Relaxed structures from a DFT study of Ga on In's site at the intrinsic stacking fault on (111) in InAs (F-43m)

They can include metastable forms, forms that only their symmetry keeps from distorting, and reference structures, such as a clean host or a free molecule. Many lattices were held, and may come from another functional. Learned potentials proposed many of the starting structures, and made any amorphous part.

A periodic cell with the fault and a point defect at one site (96 As, 1 Ga and 95 In atoms), relaxed in r2SCAN:
192
Lattice="13.0058 -7.5089 0 0 15.0178 0 0 0 28.3332" pbc="T T T"
As 10.836 -3.753 2.644
As 0.001 0 2.646
As 4.336 0 2.646
As 8.672 -0.001 2.65
As 2.168 3.755 2.646
As 6.506 3.756 2.644
As 0.001 7.51 2.65
As 4.336 7.51 2.65
As 2.168 11.26 2.644
As 6.505 -3.755 2.65
As 10.838 3.754 2.65
As 8.67 7.508 2.65
In 8.673 -5.007 3.538
In 13.004 -5.004 3.528
In 6.504 -1.251 3.534
In 10.841 -1.252 3.537
In 4.339 2.505 3.528
In 8.67 2.502 3.537
In 2.169 6.257 3.533
In 6.502 6.257 3.537
In 10.84 6.258 3.534
In 0.001 10.014 3.537
In 4.337 10.014 3.537
In 2.169 13.763 3.528
As 8.676 -5.009 6.195
As 13.004 -5.003 6.184
As 6.505 -1.251 6.19
As 10.844 -1.253 6.195
As 4.34 2.505 6.183
As 8.668 2.5 6.195
As 2.169 6.258 6.19
As 6.499 6.256 6.195
As 10.839 6.258 6.19
As 0.001 10.018 6.195
As 4.338 10.017 6.195
As 2.169 13.763 6.184
In 2.169 1.252 7.049
In 10.845 -6.261 7.084
In 4.338 -2.496 7.084
In 8.673 -2.503 7.074
In 6.499 1.248 7.084
In 10.84 1.252 7.078
In 0.008 5.004 7.084
In 4.331 5.004 7.084
In 8.671 5.006 7.074
In 2.169 8.762 7.074
In 6.505 8.761 7.078
In 0.001 12.522 7.084
As 10.853 -6.264 9.742
As 4.335 -2.487 9.741
As 8.671 -2.502 9.728
As 6.49 1.245 9.741
As 2.168 1.252 9.7
As 10.839 1.252 9.733
As 0.014 4.998 9.741
As 4.323 4.998 9.741
As 8.672 5.007 9.728
As 2.168 8.76 9.728
As 6.504 8.761 9.734
As 0.002 12.531 9.742
In 6.501 -3.751 10.619
In 10.84 -3.754 10.612
In 0.027 0.016 10.65
In 4.31 0.016 10.649
In 8.667 0.001 10.619
In 2.169 3.725 10.649
In 6.503 3.754 10.611
In 10.842 3.758 10.619
In 0.003 7.506 10.619
In 4.335 7.505 10.619
In 8.676 7.51 10.619
In 2.169 11.265 10.612
As 10.831 -3.75 13.272
As 6.479 -3.736 13.281
As 8.643 0.011 13.281
As 0.127 0.074 13.326
As 4.206 0.074 13.325
As 2.167 3.606 13.325
As 6.51 3.758 13.272
As 10.861 3.773 13.281
As 0.004 7.48 13.281
As 4.331 7.479 13.281
As 8.697 7.52 13.281
As 2.167 11.255 13.272
In 10.883 -6.25 14.162
In 4.305 -2.467 14.161
In 8.662 -2.499 14.162
Ga 2.166 1.251 14.16
In 6.456 1.258 14.161
In 10.837 1.251 14.156
In 0.016 4.962 14.161
In 4.318 4.962 14.161
In 8.678 5.01 14.162
In 2.167 8.751 14.162
In 6.502 8.76 14.157
In 0.029 12.551 14.161
As 2.166 1.251 16.665
As 10.839 -6.257 16.822
As 4.333 -2.501 16.821
As 8.67 -2.503 16.824
As 6.5 1.252 16.822
As 10.838 1.251 16.819
As 0 5.004 16.821
As 4.334 5.004 16.821
As 8.669 5.006 16.824
As 2.167 8.761 16.824
As 6.502 8.761 16.819
As 0.001 12.516 16.822
In 6.502 -3.754 17.703
In 10.839 -3.755 17.706
In 0.022 0.013 17.665
In 4.311 0.014 17.665
In 8.67 0.001 17.703
In 2.167 3.727 17.665
In 6.501 3.754 17.706
In 10.838 3.755 17.703
In 0 7.508 17.703
In 4.335 7.508 17.703
In 8.671 7.509 17.703
In 2.167 11.265 17.706
As 0.012 0.007 20.328
As 4.32 0.007 20.327
As 2.166 3.738 20.327
As 10.836 -3.755 20.36
As 8.668 0.002 20.357
As 13.004 -0.003 20.357
As 6.502 3.754 20.36
As 10.84 3.754 20.357
As 4.335 7.506 20.357
As 8.671 7.511 20.357
As 2.166 11.262 20.36
As 6.499 11.264 20.357
In 8.668 -5.004 21.243
In 10.835 -1.252 21.243
In 2.167 -1.249 21.237
In 6.49 -1.244 21.224
In 0.001 2.501 21.237
In 4.332 2.501 21.236
In 8.671 2.505 21.243
In 2.167 6.243 21.224
In 6.504 6.257 21.243
In 10.849 6.264 21.224
In 0 10.009 21.243
In 4.333 10.009 21.243
As 8.669 -5.005 23.899
As 2.167 -1.251 23.894
As 10.836 -1.252 23.899
As 6.496 -1.249 23.884
As 0 2.502 23.894
As 4.333 2.502 23.893
As 8.671 2.503 23.899
As 2.167 6.25 23.884
As 6.504 6.257 23.899
As 10.843 6.26 23.884
As 0 10.01 23.899
As 4.334 10.01 23.899
In 10.838 -6.258 24.78
In 4.334 -2.503 24.78
In 8.664 -2.5 24.777
In 2.167 1.251 24.782
In 6.502 1.251 24.78
In 10.838 1.251 24.785
In 0 5.005 24.78
In 4.335 5.005 24.78
In 8.676 5.009 24.777
In 2.167 8.753 24.777
In 6.502 8.76 24.785
In 0 12.515 24.78
As 10.838 -6.258 27.437
As 4.335 -2.504 27.437
As 8.667 -2.502 27.435
As 2.167 1.251 27.438
As 6.503 1.251 27.437
As 10.838 1.251 27.441
As 0 5.006 27.437
As 4.335 5.006 27.437
As 8.674 5.007 27.435
As 2.168 8.756 27.435
As 6.503 8.76 27.441
As 0 12.514 27.437
In 6.503 -3.754 28.326
In 10.836 -3.753 28.32
In 0 0 28.323
In 4.336 0 28.323
In 8.67 0 28.326
In 2.168 3.754 28.323
In 6.506 3.756 28.32
In 10.839 3.754 28.326
In 0 7.508 28.326
In 4.335 7.508 28.326
In 8.671 7.509 28.326
In 2.168 11.26 28.32

A periodic cell with the fault and a point defect at one site (96 As, 1 Ga and 95 In atoms), relaxed in r2SCAN:
192
Lattice="13.0058 -7.5089 0 0 15.0178 0 0 0 28.3332" pbc="T T T"
In 6.507 -3.757 0
In 6.5 3.752 -0.001
In 0.001 7.513 0
As 0.001 0 2.648
As 8.671 0 2.646
As 4.336 7.509 2.646
As 6.513 -3.76 2.658
As 10.839 -3.753 2.652
As 4.337 -0.001 2.652
As 6.494 3.749 2.657
As 2.168 3.756 2.652
As 10.837 3.754 2.652
As 0 7.52 2.658
As 8.67 7.508 2.652
As 2.17 11.263 2.652
In 2.168 -1.251 3.534
In 6.506 -1.254 3.534
In 10.84 -1.248 3.534
In 0.001 2.502 3.534
In 8.668 2.502 3.534
In 2.167 6.261 3.534
In 6.501 6.255 3.534
In 10.839 6.258 3.534
In 4.34 10.011 3.534
In 8.682 -5.012 3.553
In 4.326 2.497 3.552
In 0.001 10.024 3.553
As 8.693 -5.018 6.214
As 2.169 -1.252 6.189
As 6.508 -1.254 6.189
As 10.839 -1.246 6.19
As 0 2.504 6.189
As 4.314 2.49 6.214
As 8.666 2.5 6.19
As 2.168 6.263 6.19
As 6.499 6.254 6.189
As 10.838 6.257 6.189
As 0.001 10.037 6.214
As 4.341 10.009 6.19
In 10.865 -6.272 7.11
In 4.338 -2.504 7.068
In 8.676 -2.507 7.076
In 2.142 1.236 7.109
In 6.498 1.249 7.076
In 10.84 1.258 7.076
In 0.001 5.008 7.068
In 4.331 5.002 7.076
In 8.669 5.005 7.068
In 2.168 8.766 7.076
In 6.509 8.758 7.076
In 0.001 12.545 7.11
As 4.342 -2.507 9.72
As 8.695 -2.519 9.73
As 6.477 1.239 9.73
As 10.841 1.28 9.73
As 0 5.013 9.72
As 4.312 4.99 9.73
As 8.664 5.002 9.72
As 6.529 8.748 9.73
As 2.166 8.789 9.73
As 10.965 -6.33 9.777
As 2.041 1.178 9.777
As 0 12.661 9.777
In 6.513 -3.759 10.608
In 10.867 -3.79 10.612
Ga 0.001 0 10.611
In 4.291 -0.007 10.612
In 8.671 0.001 10.61
In 2.139 3.719 10.612
In 6.494 3.749 10.608
In 10.855 3.797 10.612
In 0.001 7.519 10.608
In 4.336 7.509 10.61
In 8.717 7.502 10.612
In 2.152 11.306 10.612
As -0.001 0 13.118
As 6.502 -3.754 13.27
As 10.839 -3.755 13.272
As 4.334 0 13.272
As 8.67 0 13.272
As 2.167 3.753 13.272
As 6.503 3.755 13.27
As 10.838 3.756 13.272
As 0 7.508 13.27
As 4.335 7.509 13.272
As 8.671 7.509 13.272
As 2.167 11.264 13.272
In 10.86 -6.271 14.12
In 2.144 1.238 14.12
In -0.001 12.541 14.12
In 4.334 -2.503 14.158
In 8.669 -2.504 14.159
In 6.502 1.253 14.159
In 10.839 1.251 14.159
In -0.001 5.005 14.158
In 4.336 5.004 14.159
In 8.671 5.006 14.158
In 2.166 8.76 14.159
In 6.503 8.762 14.159
As 10.85 -6.264 16.791
As 4.337 -2.504 16.819
As 8.672 -2.504 16.821
As 2.156 1.244 16.791
As 6.501 1.251 16.821
As 10.839 1.254 16.821
As 0 5.008 16.819
As 4.334 5.005 16.821
As 8.669 5.005 16.819
As 2.168 8.762 16.821
As 6.505 8.76 16.821
As 0 12.529 16.791
In 6.505 -3.755 17.705
In 10.842 -3.763 17.692
In 0 0 17.709
In 4.326 0.002 17.691
In 8.671 0 17.704
In 2.165 3.745 17.691
In 6.502 3.754 17.705
In 10.845 3.762 17.692
In 0.001 7.51 17.705
In 4.336 7.509 17.704
In 8.68 7.511 17.692
In 2.162 11.271 17.692
As 10.838 -3.759 20.35
As 4.332 0.001 20.35
As 2.167 3.75 20.35
As 10.841 3.756 20.35
As 8.674 7.51 20.35
As 2.164 11.265 20.35
As 6.502 -3.755 20.359
As 0 0 20.362
As 8.671 0 20.359
As 6.503 3.754 20.359
As 0 7.508 20.359
As 4.335 7.509 20.359
In 8.672 -5.007 21.242
In 2.169 -1.252 21.243
In 10.838 -1.256 21.24
In 6.5 -1.25 21.24
In 0 2.504 21.243
In 4.335 2.502 21.242
In 8.674 2.505 21.24
In 2.168 6.253 21.24
In 6.507 6.259 21.24
In 10.837 6.256 21.243
In 0 10.013 21.242
In 4.332 10.014 21.24
As 8.671 -5.006 23.898
As 2.169 -1.252 23.9
As 6.501 -1.251 23.898
As 10.839 -1.254 23.898
As 0 2.504 23.9
As 4.335 2.503 23.898
As 8.672 2.504 23.898
As 2.168 6.255 23.898
As 6.505 6.258 23.897
As 10.837 6.256 23.9
As 0 10.012 23.898
As 4.334 10.013 23.898
In 10.838 -6.258 24.785
In 4.337 -2.504 24.789
In 8.67 -2.503 24.783
In 2.168 1.251 24.785
In 6.504 1.252 24.783
In 10.839 1.25 24.783
In 0 5.007 24.789
In 4.337 5.006 24.783
In 8.67 5.005 24.789
In 2.168 8.759 24.783
In 6.503 8.761 24.783
In 0 12.514 24.785
As 10.838 -6.258 27.441
As 4.338 -2.505 27.446
As 8.671 -2.504 27.44
As 2.168 1.251 27.441
As 6.503 1.251 27.44
As 10.839 1.251 27.44
As 0 5.008 27.446
As 4.336 5.005 27.44
As 8.669 5.004 27.446
As 2.168 8.76 27.44
As 6.504 8.76 27.44
As 0 12.514 27.441
In 10.838 -3.754 28.328
In 0.001 0 28.325
In 4.337 0 28.328
In 8.671 0 28.324
In 2.169 3.754 28.328
In 10.839 3.754 28.328
In 4.336 7.509 28.324
In 8.671 7.509 28.328
In 2.168 11.262 28.328

A periodic cell with the fault and a point defect at one site (96 As, 1 Ga and 95 In atoms), relaxed in r2SCAN:
192
Lattice="13.0058 -7.5089 0 0 15.0178 0 0 0 28.3332" pbc="T T T"
As 6.499 -3.752 2.641
As 10.838 -3.754 2.643
As 0 0 2.644
As 4.336 0 2.643
As 8.67 0 2.649
As 2.168 3.755 2.642
As 6.507 3.757 2.641
As 10.838 3.754 2.642
As 0 7.505 2.641
As 4.335 7.509 2.649
As 8.67 7.509 2.643
As 2.168 11.263 2.643
In 8.668 -5.004 3.525
In 2.169 -1.252 3.528
In 6.502 -1.251 3.533
In 10.839 -1.252 3.533
In 0 2.504 3.528
In 4.338 2.505 3.525
In 8.671 2.504 3.533
In 2.167 6.257 3.533
In 6.504 6.258 3.533
In 10.838 6.257 3.528
In 0 10.009 3.525
In 4.335 10.013 3.533
As 8.667 -5.004 6.182
As 2.169 -1.252 6.185
As 6.502 -1.253 6.191
As 10.839 -1.251 6.191
As 0 2.504 6.185
As 4.338 2.505 6.182
As 8.67 2.504 6.19
As 2.166 6.258 6.19
As 6.503 6.256 6.191
As 10.837 6.257 6.185
As 0 10.008 6.182
As 4.336 10.013 6.191
In 10.836 -6.256 7.064
In 4.334 -2.502 7.078
In 8.672 -2.503 7.076
In 2.171 1.253 7.064
In 6.502 1.251 7.076
In 10.838 1.253 7.076
In 0 5.005 7.078
In 4.334 5.006 7.076
In 8.672 5.007 7.078
In 2.168 8.762 7.076
In 6.504 8.76 7.076
In 0 12.512 7.064
As 10.836 -6.256 9.719
As 4.333 -2.502 9.735
As 8.674 -2.505 9.732
As 6.5 1.249 9.732
As 2.171 1.253 9.719
As 10.838 1.255 9.732
As 0 5.003 9.735
As 4.332 5.004 9.732
As 8.674 5.007 9.735
As 2.168 8.764 9.732
As 6.506 8.758 9.732
As 0 12.512 9.719
In 6.504 -3.755 10.617
In 10.84 -3.761 10.627
In 0.001 0 10.592
In 4.33 0.002 10.628
In 8.671 0 10.619
In 2.167 3.748 10.627
In 6.503 3.754 10.617
In 10.844 3.759 10.627
In 0.001 7.509 10.617
In 4.336 7.509 10.619
In 8.677 7.511 10.628
In 2.163 11.268 10.628
As 6.502 -3.754 13.279
As 10.839 -3.771 13.293
As 0 0 13.25
As 4.322 0.007 13.293
As 8.671 -0.001 13.283
As 2.168 3.738 13.293
As 6.504 3.755 13.279
As 10.852 3.762 13.293
As 0 7.507 13.279
As 4.336 7.508 13.283
As 8.685 7.516 13.293
As 2.155 11.271 13.293
In 10.865 -6.274 14.201
In 4.333 -2.503 14.165
In 8.672 -2.507 14.168
In 2.141 1.235 14.201
In 6.499 1.251 14.168
In 10.84 1.254 14.168
In 0 5.003 14.165
In 4.334 5.002 14.168
In 8.673 5.006 14.165
In 2.166 8.763 14.168
In 6.507 8.76 14.169
In 0 12.545 14.201
As 4.341 -2.506 16.826
As 8.693 -2.52 16.83
As 6.478 1.242 16.83
As 10.843 1.278 16.83
As 0.001 5.011 16.826
As 4.315 4.989 16.83
As 8.667 5.003 16.826
As 2.164 8.787 16.83
As 6.53 8.75 16.831
As 10.969 -6.333 16.877
As 2.04 1.177 16.877
As 0.001 12.662 16.876
In 6.511 -3.758 17.707
In 10.864 -3.793 17.706
Ga 0.002 -0.001 17.708
In 4.292 -0.003 17.706
In 8.672 0 17.702
In 2.144 3.717 17.706
In 6.497 3.751 17.707
In 10.859 3.795 17.706
In 0.001 7.516 17.707
In 4.337 7.509 17.702
In 8.717 7.506 17.706
In 2.149 11.303 17.706
As 0.001 -0.001 20.202
As 6.504 -3.755 20.361
As 10.838 -3.757 20.359
As 4.335 0.001 20.359
As 8.671 0 20.356
As 2.169 3.752 20.359
As 6.503 3.754 20.361
As 10.841 3.755 20.359
As 0 7.509 20.361
As 4.336 7.509 20.356
As 8.673 7.51 20.359
As 2.166 11.263 20.359
In 8.672 -5.006 21.245
In 6.503 -1.251 21.241
In 10.839 -1.253 21.241
In 2.146 -1.239 21.2
In 0.001 2.476 21.2
In 4.336 2.503 21.245
In 8.672 2.503 21.241
In 2.168 6.256 21.241
In 6.505 6.258 21.241
In 10.862 6.27 21.2
In 0.001 10.012 21.245
In 4.335 10.012 21.241
As 8.67 -5.006 23.9
As 10.837 -1.255 23.896
As 2.154 -1.244 23.864
As 6.501 -1.249 23.896
As 0 2.487 23.864
As 4.336 2.503 23.9
As 8.674 2.503 23.896
As 2.169 6.254 23.896
As 6.505 6.26 23.896
As 10.852 6.265 23.864
As 0 10.011 23.9
As 4.332 10.012 23.896
In 10.842 -6.259 24.775
In 4.323 -2.496 24.763
In 8.668 -2.503 24.783
In 2.165 1.25 24.775
In 10.84 1.249 24.783
In 6.505 1.254 24.783
In 0 4.991 24.762
In 4.339 5.006 24.783
In 8.684 5.013 24.762
In 2.167 8.757 24.783
In 6.502 8.763 24.783
In 0.001 12.518 24.775
As 10.839 -6.258 27.432
As 4.329 -2.499 27.423
As 8.669 -2.502 27.439
As 10.838 1.25 27.438
As 2.166 1.251 27.432
As 6.504 1.253 27.438
As 0 4.999 27.422
As 4.337 5.007 27.438
As 8.676 5.01 27.423
As 2.167 8.759 27.438
As 6.501 8.762 27.439
As 0 12.516 27.432
In 6.496 -3.75 28.316
In 10.838 -3.755 28.319
In 0 0 28.321
In 4.335 0 28.319
In 8.671 0 28.326
In 2.167 3.754 28.319
In 6.51 3.759 28.316
In 10.839 3.755 28.319
In 0 7.501 28.316
In 4.335 7.509 28.326
In 8.671 7.509 28.319
In 2.167 11.264 28.319

A periodic cell with the fault and a point defect at one site (96 As, 1 Ga and 95 In atoms), relaxed in r2SCAN:
192
Lattice="13.0058 -7.5089 0 0 15.0178 0 0 0 28.3332" pbc="T T T"
As 6.5 -3.754 2.641
As 10.838 -3.755 2.644
As 0.012 0.007 2.611
As 4.323 0.007 2.611
As 8.669 0.002 2.641
As 2.168 3.74 2.611
As 6.503 3.754 2.644
As 10.841 3.754 2.641
As -0.001 7.506 2.641
As 4.336 7.506 2.641
As 8.672 7.511 2.641
As 2.168 11.263 2.644
In 8.669 -5.004 3.527
In 10.836 -1.251 3.527
In 2.168 -1.248 3.52
In 6.491 -1.244 3.509
In 0.003 2.501 3.52
In 4.333 2.501 3.52
In 8.672 2.505 3.527
In 2.168 6.243 3.509
In 6.506 6.257 3.528
In 10.85 6.264 3.509
In 0.001 10.009 3.527
In 4.335 10.01 3.527
As 8.67 -5.005 6.183
As 2.168 -1.25 6.177
As 10.838 -1.251 6.183
As 6.498 -1.248 6.169
As 0.002 2.502 6.177
As 4.334 2.502 6.177
As 8.672 2.503 6.183
As 2.168 6.251 6.169
As 6.505 6.258 6.183
As 10.844 6.26 6.169
As 0.001 10.01 6.183
As 4.336 10.01 6.183
In 10.84 -6.257 7.063
In 4.335 -2.502 7.063
In 8.666 -2.5 7.061
In 2.168 1.251 7.066
In 6.503 1.252 7.063
In 10.839 1.251 7.07
In 0.001 5.005 7.064
In 4.336 5.005 7.064
In 8.677 5.009 7.061
In 2.169 8.754 7.061
In 6.504 8.76 7.07
In 0.002 12.515 7.064
As 10.839 -6.258 9.72
As 4.336 -2.503 9.72
As 8.669 -2.502 9.717
As 2.168 1.251 9.721
As 6.504 1.251 9.719
As 10.839 1.251 9.725
As 0.001 5.006 9.72
As 4.336 5.006 9.72
As 8.674 5.007 9.717
As 2.169 8.758 9.717
As 6.504 8.76 9.725
As 0.001 12.515 9.72
In 6.504 -3.753 10.613
In 10.838 -3.754 10.608
In 0.001 0 10.611
In 4.337 0 10.611
In 8.671 -0.001 10.613
In 2.169 3.755 10.611
In 6.505 3.755 10.608
In 10.839 3.756 10.613
In 0.002 7.508 10.613
In 4.335 7.508 10.613
In 8.673 7.508 10.613
In 2.169 11.262 10.608
As 6.505 -3.753 13.277
As 10.839 -3.755 13.272
As 0 -0.001 13.275
As 4.337 -0.001 13.275
As 8.67 -0.002 13.277
As 2.168 3.755 13.275
As 6.504 3.754 13.272
As 10.838 3.756 13.277
As 0.003 7.509 13.277
As 4.334 7.509 13.277
As 8.672 7.507 13.277
As 2.169 11.263 13.272
In 10.839 -6.257 14.166
In 4.335 -2.504 14.166
In 8.674 -2.505 14.171
In 2.168 1.251 14.162
In 6.503 1.252 14.165
In 10.838 1.251 14.162
In -0.001 5.005 14.166
In 4.337 5.005 14.165
In 8.668 5.004 14.171
In 2.168 8.764 14.171
In 6.503 8.76 14.162
In 0.001 12.514 14.166
As 10.838 -6.258 16.829
As 4.337 -2.503 16.83
As 8.681 -2.508 16.836
As 2.168 1.252 16.826
As 6.505 1.251 16.829
As 10.839 1.252 16.825
As 0.001 5.007 16.829
As 4.336 5.007 16.829
As 8.662 5 16.836
As 2.168 8.772 16.836
As 6.504 8.761 16.825
As 0 12.515 16.83
In 6.507 -3.755 17.711
In 10.85 -3.76 17.729
In 0.002 0.001 17.71
In 4.336 0.001 17.71
In 8.674 -0.002 17.711
In 6.493 3.749 17.73
In 2.169 3.754 17.71
In 10.836 3.754 17.711
In 0.002 7.513 17.711
In 4.335 7.512 17.711
In 8.669 7.507 17.711
In 2.169 11.276 17.73
As 6.507 -3.757 20.366
As 10.86 -3.767 20.39
As 0 0 20.366
As 4.336 0 20.366
As 8.675 -0.003 20.366
As 6.481 3.742 20.391
As 2.168 3.755 20.366
As 10.834 3.752 20.366
As 0 7.514 20.366
As 4.335 7.514 20.366
As 8.666 7.506 20.366
As 2.168 11.289 20.391
In 6.505 -1.252 21.246
In 2.168 6.26 21.246
In 10.837 6.257 21.246
In 8.676 -5.008 21.252
In 10.843 -1.255 21.252
In 2.168 -1.221 21.286
In 0.026 2.488 21.285
In 4.309 2.488 21.286
In 8.666 2.501 21.252
In 6.499 6.254 21.252
In 0.001 10.018 21.252
In 4.335 10.018 21.252
As 8.695 -5.017 23.907
As 6.507 -1.254 23.901
As 10.86 -1.267 23.907
As 8.646 2.492 23.907
As 6.481 6.241 23.907
As 2.167 6.262 23.901
As 10.834 6.255 23.901
As 0.003 10.039 23.907
As 4.332 10.039 23.907
As 2.167 -1.105 23.955
As 0.126 2.43 23.954
As 4.21 2.431 23.955
In 10.883 -6.261 24.785
In 4.316 -2.463 24.785
In 8.678 -2.507 24.782
In 6.459 1.248 24.785
Ga 2.169 1.253 24.785
In 10.839 1.252 24.781
In 0.025 4.969 24.785
In 4.31 4.97 24.785
In 8.664 5.002 24.783
In 2.168 8.769 24.783
In 6.503 8.76 24.782
In 0.019 12.555 24.785
As 2.167 1.251 27.283
As 10.839 -6.257 27.438
As 4.333 -2.502 27.438
As 8.671 -2.503 27.438
As 6.501 1.252 27.438
As 10.838 1.251 27.436
As -0.001 5.004 27.438
As 4.335 5.004 27.438
As 8.67 5.005 27.438
As 2.167 8.761 27.438
As 6.503 8.76 27.436
As 0.001 12.515 27.438
In 6.502 -3.754 28.32
In 10.838 -3.755 28.323
In 0.022 0.013 28.28
In 4.312 0.013 28.28
In 8.67 0 28.32
In 2.167 3.728 28.28
In 6.503 3.754 28.323
In 10.838 3.755 28.32
In 0 7.508 28.32
In 4.335 7.508 28.32
In 8.671 7.509 28.32
In 2.167 11.264 28.322

A periodic cell with the fault and a point defect at one site (96 As, 1 Ga and 95 In atoms), relaxed in r2SCAN:
192
Lattice="13.0058 -7.5089 0 0 15.0178 0 0 0 28.3332" pbc="T T T"
As 0 0.001 2.486
As 6.503 -3.754 2.644
As 10.838 -3.755 2.644
As 4.334 0.001 2.644
As 8.67 0.001 2.643
As 2.168 3.753 2.644
As 6.503 3.755 2.644
As 10.84 3.756 2.644
As 0 7.51 2.644
As 4.335 7.51 2.643
As 8.672 7.51 2.644
As 2.166 11.265 2.644
In 8.671 -5.005 3.529
In 6.502 -1.251 3.526
In 10.839 -1.251 3.526
In 2.145 -1.237 3.487
In 0 2.477 3.487
In 4.335 2.504 3.528
In 8.671 2.504 3.526
In 2.168 6.258 3.526
In 6.504 6.258 3.526
In 10.861 6.271 3.487
In 0 10.013 3.529
In 4.335 10.013 3.526
As 8.671 -5.005 6.184
As 10.838 -1.253 6.181
As 2.156 -1.244 6.151
As 6.502 -1.249 6.181
As 0 2.489 6.151
As 4.336 2.504 6.184
As 8.674 2.504 6.181
As 2.169 6.256 6.181
As 6.505 6.26 6.181
As 10.851 6.265 6.151
As 0.001 10.012 6.184
As 4.333 10.013 6.181
In 4.324 -2.495 7.049
In 0.001 4.993 7.049
In 8.683 5.013 7.049
In 10.842 -6.258 7.06
In 8.669 -2.502 7.067
In 2.165 1.251 7.059
In 6.505 1.254 7.067
In 10.84 1.25 7.067
In 4.338 5.007 7.067
In 2.167 8.759 7.067
In 6.503 8.763 7.067
In 0.001 12.519 7.059
As 10.84 -6.258 9.716
As 4.331 -2.5 9.708
As 8.671 -2.503 9.722
As 2.167 1.251 9.715
As 6.504 1.252 9.722
As 10.839 1.251 9.722
As 0.001 5 9.708
As 4.337 5.006 9.722
As 8.676 5.009 9.708
As 2.168 8.76 9.722
As 6.503 8.761 9.722
As 0.001 12.516 9.715
In 6.498 -3.751 10.605
In 10.84 -3.755 10.608
In 0.001 0 10.609
In 4.335 0 10.608
In 8.671 0 10.611
In 2.168 3.754 10.608
In 6.509 3.758 10.605
In 10.84 3.756 10.608
In 0.001 7.503 10.605
In 4.336 7.509 10.611
In 8.673 7.509 10.608
In 2.168 11.265 10.608
As 6.501 -3.753 13.269
As 10.84 -3.755 13.272
As 0 0 13.272
As 4.335 -0.001 13.272
As 8.671 0 13.274
As 2.167 3.755 13.272
As 6.505 3.756 13.269
As 10.838 3.755 13.272
As 0 7.506 13.269
As 4.336 7.509 13.274
As 8.671 7.508 13.272
As 2.169 11.264 13.272
In 10.838 -6.258 14.162
In 4.335 -2.503 14.166
In 8.67 -2.505 14.16
In 2.168 1.251 14.161
In 6.502 1.252 14.16
In 10.839 1.251 14.16
In 0 5.006 14.166
In 4.336 5.004 14.16
In 8.67 5.005 14.166
In 2.166 8.76 14.16
In 6.503 8.761 14.16
In 0 12.514 14.161
As 10.838 -6.257 16.825
As 4.338 -2.504 16.83
As 8.671 -2.504 16.824
As 2.168 1.252 16.825
As 6.502 1.252 16.824
As 10.839 1.252 16.824
As 0 5.009 16.83
As 4.336 5.006 16.824
As 8.668 5.005 16.831
As 2.167 8.761 16.824
As 6.504 8.761 16.824
As 0 12.515 16.825
In 6.507 -3.756 17.716
In 10.838 -3.754 17.711
In 0 0 17.708
In 4.336 0.001 17.711
In 8.671 0 17.707
In 2.169 3.755 17.711
In 6.5 3.753 17.716
In 10.839 3.754 17.711
In 0 7.514 17.716
In 4.336 7.509 17.707
In 8.671 7.51 17.711
In 2.168 11.263 17.711
As 6.511 -3.759 20.373
As 10.838 -3.753 20.367
As -0.001 0.001 20.363
As 4.335 0 20.367
As 8.67 0 20.362
As 6.493 3.749 20.373
As 2.167 3.756 20.367
As 10.836 3.754 20.367
As -0.001 7.52 20.373
As 4.335 7.509 20.362
As 8.669 7.509 20.367
As 2.168 11.263 20.367
In 2.167 -1.251 21.248
In 6.505 -1.253 21.25
In 10.838 -1.248 21.25
In 0 2.503 21.248
In 8.667 2.503 21.25
In 2.166 6.261 21.25
In 6.5 6.256 21.25
In 10.838 6.258 21.249
In 4.338 10.012 21.25
In 8.68 -5.011 21.267
In 4.325 2.498 21.268
In 0 10.024 21.268
As 8.69 -5.017 23.929
As 2.168 -1.252 23.904
As 6.507 -1.254 23.905
As 10.838 -1.245 23.905
As -0.001 2.505 23.904
As 4.313 2.491 23.93
As 8.665 2.501 23.905
As 2.167 6.264 23.905
As 6.498 6.255 23.905
As 10.836 6.258 23.904
As -0.001 10.037 23.93
As 4.339 10.01 23.905
In 10.863 -6.271 24.823
In 4.337 -2.503 24.786
In 8.675 -2.506 24.792
In 2.141 1.237 24.823
In 6.497 1.25 24.792
In 10.838 1.258 24.792
In 0 5.009 24.786
In 4.33 5.003 24.792
In 8.668 5.006 24.786
In 2.166 8.767 24.792
In 6.508 8.759 24.792
In -0.001 12.546 24.824
As 4.339 -2.504 27.44
As 8.691 -2.518 27.447
As 13.005 -2.498 27.44
As 6.477 1.242 27.447
As 10.84 1.279 27.447
As 4.313 4.991 27.447
As 8.666 5.005 27.44
As 2.164 8.788 27.447
As 6.527 8.75 27.447
As 10.962 -6.329 27.492
As 2.042 1.181 27.492
As -0.001 12.66 27.493
In 6.509 -3.757 28.322
In 10.862 -3.79 28.324
Ga 0 0.001 28.32
In 4.29 -0.002 28.324
In 8.67 0.001 28.321
In 2.141 3.719 28.324
In 6.495 3.751 28.322
In 10.857 3.796 28.324
In 0 7.518 28.322
In 4.335 7.51 28.321
In 8.715 7.507 28.324
In 2.148 11.304 28.324
